Relaxed structures: Fm-3m Li2O(111) on 6H SiC(0001)B

4 cells of Li2O(111) on 4 of SiC(0001)B, with [1-10] along [11-20]; the film is strained by −4.8% and −4.8% in the plane and +2.6% along its normal. The learned potential PET-MAD placed the film on the substrate, for up to three pairs of terminations. DFT then relaxed up to 6 Å on each side of the interface, with the rest of the substrate held and the rest of the film rigid, and the same atoms of each slab alone.

The interface (36 C, 56 Li, 28 O and 36 Si atoms), relaxed in r2SCAN+rVV10:
156
Lattice="6.1485 0 0 -3.0743 5.3248 0 0 0 53.76" pbc="T T F"
Si -1.491 4.412 6.75
Si 0.003 1.832 6.75
Si 1.49 4.412 6.751
C -0.001 0.001 6.973
C -1.518 2.674 7.004
C 1.524 2.672 7.002
C -0.001 5.307 7.002
Si 3.074 0.032 8.865
Si 1.565 2.648 8.864
Si 4.585 2.648 8.865
Si 0 0.001 8.976
C 0 1.78 9.511
C 3.074 1.776 9.53
C -1.533 4.436 9.511
C 1.532 4.436 9.511
Si 0 1.775 11.411
Si 3.074 1.775 11.411
Si -1.537 4.437 11.411
Si 1.537 4.437 11.411
C 1.537 0.887 12.038
C 4.611 0.887 12.038
C 0 3.55 12.038
C 3.074 3.55 12.038
Si 1.537 0.887 13.923
Si 4.611 0.887 13.923
Si 0 3.55 13.923
Si 3.074 3.55 13.923
C 0 0 14.547
C 3.074 0 14.547
C -1.537 2.662 14.547
C 1.537 2.662 14.547
Si 0 0 16.439
Si 3.074 0 16.439
Si -1.537 2.662 16.439
Si 1.537 2.662 16.439
C 1.537 0.887 17.07
C 4.611 0.887 17.07
C 0 3.55 17.07
C 3.074 3.55 17.07
Si 1.537 0.887 18.954
Si 4.611 0.887 18.954
Si 0 3.55 18.954
Si 3.074 3.55 18.954
C 0 1.775 19.58
C 3.074 1.775 19.58
C -1.537 4.437 19.58
C 1.537 4.437 19.58
Si 0 1.775 21.466
Si 3.074 1.775 21.466
Si -1.537 4.437 21.466
Si 1.537 4.437 21.466
C 0 0 22.09
C 3.074 0 22.09
C -1.537 2.662 22.09
C 1.537 2.662 22.09
Si -1.537 2.662 23.963
Si 1.537 2.672 23.987
Si 0.008 5.319 23.987
Si 3.066 5.32 23.987
C -0.004 1.777 24.574
C 3.078 1.777 24.574
C -1.537 4.432 24.574
C 1.537 4.437 24.725
Si 0.075 1.731 26.432
Si 2.999 1.731 26.432
Si -1.537 4.524 26.432
Si 1.537 4.437 26.704
C 1.537 0.887 27.068
C 4.611 0.994 27.173
C -0.093 3.496 27.173
C 3.167 3.496 27.173
Si -1.537 2.662 28.089
Li 1.536 0.886 29.256
Li 4.611 0.584 29.401
Li 0.262 3.7 29.401
Li 2.811 3.7 29.401
O 4.611 2.661 29.737
O 1.537 2.692 30.314
O 0.026 5.308 30.314
O 3.047 5.308 30.314
Li 0.038 1.751 30.814
Li 3.035 1.751 30.814
Li -1.538 4.481 30.814
Li 1.536 4.436 31.062
Li 0.016 0.009 32.265
Li 3.057 0.009 32.265
Li 1.536 2.642 32.265
Li 4.611 2.661 32.427
O -0.011 1.78 32.952
O 3.084 1.78 32.952
O -1.538 4.424 32.952
O 1.536 4.436 32.997
Li 1.536 0.886 33.638
Li 4.611 0.86 33.654
Li 0.022 3.562 33.654
Li 3.051 3.562 33.654
Li -0.001 1.774 34.988
Li 3.074 1.774 34.988
Li -1.538 4.436 34.988
Li 1.537 4.436 34.988
O 1.536 0.886 35.67
O 4.61 0.886 35.67
O -0.001 3.549 35.67
O 3.073 3.549 35.67
Li 1.537 2.661 36.353
Li 4.611 2.661 36.353
Li 0 5.324 36.353
Li 3.074 5.324 36.353
Li 1.537 0.886 37.691
Li 4.611 0.886 37.691
Li -0.001 3.549 37.691
Li 3.074 3.549 37.691
O 1.536 2.661 38.374
O 4.611 2.661 38.374
O -0.001 5.323 38.374
O 3.073 5.323 38.374
Li 0 1.774 39.057
Li 3.074 1.774 39.057
Li -1.537 4.436 39.057
Li 1.537 4.436 39.057
Li 1.537 2.661 40.395
Li 4.611 2.661 40.395
Li -0.001 5.324 40.395
Li 3.074 5.324 40.395
O -0.001 1.774 41.077
O 3.073 1.774 41.077
O -1.538 4.436 41.077
O 1.536 4.436 41.077
Li 1.537 0.886 41.76
Li 4.611 0.886 41.76
Li 0 3.549 41.76
Li 3.074 3.549 41.76
Li 0 1.772 43.078
Li 3.074 1.772 43.078
Li -1.537 4.434 43.078
Li 1.537 4.434 43.078
O 1.54 0.884 43.744
O 4.615 0.884 43.744
O 0.003 3.547 43.744
O 3.078 3.547 43.744
Li 1.538 2.659 44.429
Li 4.612 2.659 44.429
Li 0.001 5.321 44.429
Li 3.075 5.321 44.429
Li 1.539 0.884 45.756
Li 4.614 0.884 45.756
Li 0.002 3.546 45.756
Li 3.077 3.546 45.756
O -1.535 2.66 46.436
O 1.54 2.66 46.436
O -3.072 5.322 46.436
O 0.002 5.322 46.436
Li 0.002 1.771 47.103
Li 3.076 1.771 47.103
Li -1.535 4.433 47.103
Li 1.539 4.433 47.103

The strained slab of Fm-3m Li2O(111) alone (56 Li and 28 O atoms), relaxed in r2SCAN+rVV10:
84
Lattice="6.1485 0 0 -3.0743 5.3248 0 0 0 30.72" pbc="T T F"
Li 1.536 0.885 6.595
Li 4.611 0.884 6.595
Li -0.001 3.547 6.595
Li 3.073 3.547 6.595
O 1.536 2.66 7.261
O 4.61 2.659 7.26
O -0.001 5.322 7.261
O 3.073 5.322 7.261
Li -0.001 1.772 7.944
Li 3.073 1.772 7.944
Li -1.538 4.434 7.944
Li 1.536 4.434 7.944
Li 1.536 2.66 9.283
Li 4.611 2.66 9.283
Li -0.001 5.322 9.283
Li 3.074 5.322 9.283
O -0.001 1.772 9.964
O 3.074 1.772 9.964
O -1.538 4.435 9.964
O 1.537 4.435 9.964
Li 1.536 0.885 10.645
Li 4.611 0.885 10.644
Li -0.001 3.547 10.644
Li 3.073 3.547 10.644
Li 0 1.773 11.974
Li 3.074 1.773 11.974
Li -1.538 4.435 11.974
Li 1.537 4.435 11.974
O 1.536 0.885 12.656
O 4.611 0.885 12.656
O -0.001 3.547 12.656
O 3.073 3.547 12.656
Li 1.537 2.66 13.339
Li 4.611 2.66 13.339
Li 0 5.323 13.339
Li 3.074 5.323 13.339
Li 1.537 0.885 14.678
Li 4.611 0.885 14.678
Li 0 3.548 14.678
Li 3.074 3.548 14.678
O 1.536 2.66 15.36
O 4.611 2.66 15.36
O -0.001 5.322 15.36
O 3.073 5.322 15.36
Li 0 1.773 16.043
Li 3.074 1.773 16.043
Li -1.537 4.435 16.043
Li 1.537 4.435 16.043
Li 1.537 2.66 17.381
Li 4.611 2.66 17.381
Li 0 5.322 17.381
Li 3.074 5.322 17.381
O -0.001 1.773 18.063
O 3.073 1.773 18.063
O -1.538 4.435 18.063
O 1.536 4.435 18.063
Li 1.537 0.885 18.746
Li 4.611 0.885 18.746
Li 0 3.548 18.746
Li 3.074 3.548 18.746
Li 0 1.771 20.065
Li 3.075 1.771 20.065
Li -1.537 4.433 20.065
Li 1.537 4.433 20.065
O 1.541 0.883 20.73
O 4.615 0.883 20.73
O 0.003 3.546 20.73
O 3.078 3.546 20.73
Li 1.538 2.658 21.415
Li 4.612 2.658 21.415
Li 0.001 5.32 21.415
Li 3.075 5.32 21.415
Li 1.54 0.883 22.742
Li 4.614 0.883 22.742
Li 0.002 3.546 22.742
Li 3.077 3.546 22.742
O -1.535 2.659 23.422
O 1.54 2.659 23.422
O -3.072 5.321 23.422
O 0.003 5.321 23.422
Li 0.002 1.77 24.089
Li 3.076 1.77 24.089
Li -1.535 4.432 24.089
Li 1.539 4.432 24.089

The interface (36 C, 56 Li, 28 O and 36 Si atoms), relaxed in r2SCAN+rVV10:
156
Lattice="6.1485 0 0 -3.0743 5.3248 0 0 0 53.76" pbc="T T F"
Si 1.538 0.93 6.729
Si 0.037 3.525 6.729
Si 3.036 3.524 6.729
C 0.026 1.786 7.015
C 3.053 1.784 7.011
C -1.538 4.434 6.977
C 1.537 4.404 7.014
Si -0.006 1.771 8.897
Si 3.081 1.769 8.895
Si 1.538 4.443 8.896
Si -1.538 4.436 8.988
C 3.078 0 9.53
C 6.144 0.002 9.53
C 1.538 2.662 9.548
C 4.61 2.658 9.53
Si 0 0 11.435
Si 3.074 0 11.435
Si -1.537 2.662 11.435
Si 1.537 2.662 11.435
C 0 1.775 12.065
C 3.074 1.775 12.065
C -1.537 4.437 12.065
C 1.537 4.437 12.065
Si 0 1.775 13.95
Si 3.074 1.775 13.95
Si -1.537 4.437 13.95
Si 1.537 4.437 13.95
C 1.537 0.887 14.576
C 4.611 0.887 14.576
C 0 3.55 14.576
C 3.074 3.55 14.576
Si 1.537 0.887 16.462
Si 4.611 0.887 16.462
Si 0 3.55 16.462
Si 3.074 3.55 16.462
C 0 0 17.087
C 3.074 0 17.087
C -1.537 2.662 17.087
C 1.537 2.662 17.087
Si 0 0 18.977
Si 3.074 0 18.977
Si -1.537 2.662 18.977
Si 1.537 2.662 18.977
C 1.537 0.887 19.608
C 4.611 0.887 19.608
C 0 3.55 19.608
C 3.074 3.55 19.608
Si 1.537 0.887 21.493
Si 4.611 0.887 21.493
Si 0 3.55 21.493
Si 3.074 3.55 21.493
C 0 1.775 22.119
C 3.074 1.775 22.119
C -1.537 4.437 22.119
C 1.537 4.437 22.119
Si -0.007 1.779 24.014
Si 3.081 1.779 24.014
Si -1.538 4.43 24.014
Si 1.537 4.438 23.977
C 3.074 0 24.589
C 6.148 0 24.589
C 1.537 2.663 24.589
C -1.538 2.663 24.742
Si 1.537 2.753 26.452
Si 0.078 5.28 26.452
Si 2.995 5.28 26.452
Si -1.538 2.663 26.725
C 1.537 4.438 27.102
C 0.092 1.722 27.197
C 2.981 1.722 27.197
C -1.538 4.544 27.197
Si 1.536 0.888 28.11
Li 1.535 4.438 29.286
Li -0.263 1.927 29.429
Li 3.334 1.927 29.429
Li -1.539 4.136 29.429
O 1.536 0.888 29.758
O 4.61 0.92 30.345
O -0.028 3.536 30.345
O 3.099 3.536 30.345
Li 1.535 2.708 30.845
Li 0.036 5.304 30.844
Li 3.034 5.304 30.845
Li 4.61 2.664 31.093
Li 4.609 0.869 32.299
Li 0.015 3.562 32.299
Li 3.055 3.562 32.299
Li 1.535 0.889 32.466
O 0.009 0.008 32.988
O 3.062 0.008 32.988
O 1.535 2.652 32.988
O 4.609 2.664 33.032
Li -0.025 1.79 33.691
Li 3.096 1.79 33.691
Li -1.539 4.412 33.691
Li 1.535 4.439 33.674
Li 3.072 0.002 35.028
Li 6.147 0.002 35.028
Li 1.535 2.664 35.028
Li 4.609 2.664 35.028
O -0.002 1.777 35.71
O 3.072 1.777 35.71
O -1.539 4.439 35.71
O 1.535 4.439 35.71
Li 1.535 0.889 36.393
Li 4.61 0.889 36.393
Li -0.002 3.552 36.393
Li 3.073 3.552 36.393
Li -0.002 1.777 37.731
Li 3.072 1.777 37.731
Li -1.539 4.439 37.731
Li 1.535 4.439 37.731
O 1.535 0.889 38.413
O 4.609 0.889 38.413
O -0.002 3.552 38.413
O 3.072 3.552 38.413
Li -0.002 0.002 39.096
Li 3.073 0.002 39.096
Li -1.539 2.664 39.096
Li 1.535 2.664 39.096
Li 1.535 0.889 40.435
Li 4.609 0.889 40.435
Li -0.002 3.552 40.435
Li 3.072 3.552 40.435
O 3.072 0.002 41.117
O 6.146 0.002 41.117
O 1.535 2.664 41.117
O 4.609 2.664 41.117
Li -0.002 1.777 41.8
Li 3.073 1.777 41.8
Li -1.539 4.439 41.8
Li 1.535 4.439 41.8
Li 3.073 0 43.118
Li 6.147 0 43.118
Li 1.536 2.662 43.118
Li 4.61 2.662 43.118
O 0.002 1.775 43.784
O 3.076 1.775 43.784
O -1.535 4.437 43.784
O 1.539 4.437 43.784
Li 1.536 0.887 44.469
Li 4.611 0.887 44.469
Li -0.001 3.549 44.469
Li 3.074 3.549 44.469
Li 0.001 1.775 45.796
Li 3.075 1.775 45.796
Li -1.536 4.437 45.796
Li 1.538 4.437 45.796
O 1.538 0.888 46.476
O 4.612 0.888 46.476
O 0.001 3.55 46.476
O 3.075 3.55 46.476
Li -1.537 2.661 47.143
Li 1.538 2.661 47.143
Li -3.074 5.324 47.143
Li 0.001 5.324 47.143

The interface (36 C, 56 Li, 28 O and 36 Si atoms), relaxed in r2SCAN+rVV10:
156
Lattice="6.1485 0 0 -3.0743 5.3248 0 0 0 56" pbc="T T F"
C -1.537 4.437 7.347
Si 4.612 0.888 7.986
Si 1.535 0.819 8.235
Si -0.059 3.586 8.239
Si 3.133 3.585 8.237
C -0.014 1.767 8.696
C 3.088 1.767 8.692
C 1.537 4.454 8.696
C -1.537 4.438 9.053
Si -0.007 1.772 10.668
Si 3.079 1.77 10.666
Si 1.537 4.445 10.666
Si -1.538 4.436 10.835
C 3.091 0.009 11.318
C 6.13 0.011 11.319
C 4.609 2.641 11.32
C 1.536 2.662 11.27
Si 0 0 13.213
Si 3.074 0 13.213
Si -1.537 2.662 13.213
Si 1.537 2.662 13.213
C 0 1.775 13.844
C 3.074 1.775 13.844
C -1.537 4.437 13.844
C 1.537 4.437 13.844
Si 0 1.775 15.729
Si 3.074 1.775 15.729
Si -1.537 4.437 15.729
Si 1.537 4.437 15.729
C 1.537 0.887 16.355
C 4.611 0.887 16.355
C 0 3.55 16.355
C 3.074 3.55 16.355
Si 1.537 0.887 18.24
Si 4.611 0.887 18.24
Si 0 3.55 18.24
Si 3.074 3.55 18.24
C 0 0 18.865
C 3.074 0 18.865
C -1.537 2.662 18.865
C 1.537 2.662 18.865
Si 0 0 20.756
Si 3.074 0 20.756
Si -1.537 2.662 20.756
Si 1.537 2.662 20.756
C 1.537 0.887 21.387
C 4.611 0.887 21.387
C 0 3.55 21.387
C 3.074 3.55 21.387
Si 1.537 0.887 23.271
Si 4.611 0.887 23.271
Si 0 3.55 23.271
Si 3.074 3.55 23.271
C 0.003 1.773 23.886
C 3.071 1.773 23.887
C -1.537 4.441 23.888
C 1.537 4.437 23.894
Si -0.016 1.785 25.785
Si 3.089 1.785 25.787
Si -1.538 4.421 25.788
Si 1.537 4.438 25.796
C -1.537 2.663 26.37
C 1.536 2.672 26.401
C 0.009 5.321 26.4
C 3.065 5.322 26.4
Si 0.19 0.115 28.292
Si 2.879 0.113 28.292
Si 1.533 2.44 28.293
Si 4.608 2.665 28.302
C -0.037 1.796 28.889
C 3.104 1.796 28.885
C -1.541 4.402 28.885
Li -0.009 1.775 31.136
Li 3.08 1.775 31.136
Li -1.539 4.424 31.136
Li 1.536 4.432 31.267
O 1.535 2.666 32.015
O 4.61 2.658 32.031
O 0.006 5.316 32.014
O 3.065 5.316 32.014
Li 1.535 0.883 32.632
Li 4.609 0.899 32.661
Li -0.016 3.537 32.661
Li 3.086 3.537 32.662
Li 1.536 2.655 34.01
Li 4.61 2.657 34.027
Li -0.003 5.321 34.01
Li 3.074 5.321 34.01
O 1.536 0.882 34.71
O 4.61 0.882 34.714
O -0.002 3.545 34.714
O 3.073 3.545 34.714
Li 0.001 1.768 35.388
Li 3.071 1.768 35.388
Li -1.538 4.435 35.388
Li 1.536 4.432 35.386
Li 1.536 0.882 36.733
Li 4.61 0.882 36.733
Li -0.001 3.544 36.733
Li 3.073 3.544 36.733
O -0.001 1.769 37.415
O 3.073 1.769 37.415
O -1.538 4.431 37.415
O 1.536 4.431 37.415
Li 1.536 2.657 38.098
Li 4.61 2.657 38.098
Li -0.001 5.319 38.098
Li 3.073 5.319 38.098
Li -0.001 1.769 39.437
Li 3.073 1.769 39.437
Li -1.538 4.432 39.437
Li 1.536 4.432 39.437
O 1.536 2.656 40.119
O 4.61 2.656 40.119
O -0.001 5.319 40.119
O 3.073 5.319 40.119
Li 1.536 0.882 40.802
Li 4.61 0.882 40.802
Li -0.001 3.544 40.802
Li 3.073 3.544 40.802
Li 1.536 2.657 42.14
Li 4.61 2.657 42.14
Li -0.001 5.319 42.14
Li 3.073 5.319 42.14
O 1.536 0.881 42.822
O 4.61 0.881 42.822
O -0.001 3.544 42.822
O 3.073 3.544 42.822
Li -0.001 1.77 43.505
Li 3.073 1.77 43.505
Li -1.538 4.432 43.505
Li 1.536 4.432 43.505
Li 1.538 0.882 44.823
Li 4.612 0.882 44.823
Li 0.001 3.544 44.823
Li 3.075 3.544 44.823
O 0.002 1.772 45.489
O 3.077 1.772 45.489
O -1.535 4.434 45.489
O 1.539 4.434 45.489
Li 1.539 2.656 46.174
Li 4.613 2.656 46.174
Li 0.002 5.319 46.174
Li 3.076 5.319 46.174
Li 0.002 1.771 47.501
Li 3.076 1.771 47.501
Li -1.535 4.433 47.501
Li 1.539 4.433 47.501
O -1.536 2.659 48.181
O 1.539 2.659 48.181
O -3.073 5.321 48.181
O 0.002 5.321 48.181
Li 1.54 0.883 48.848
Li 4.614 0.883 48.848
Li 0.002 3.545 48.848
Li 3.077 3.545 48.848
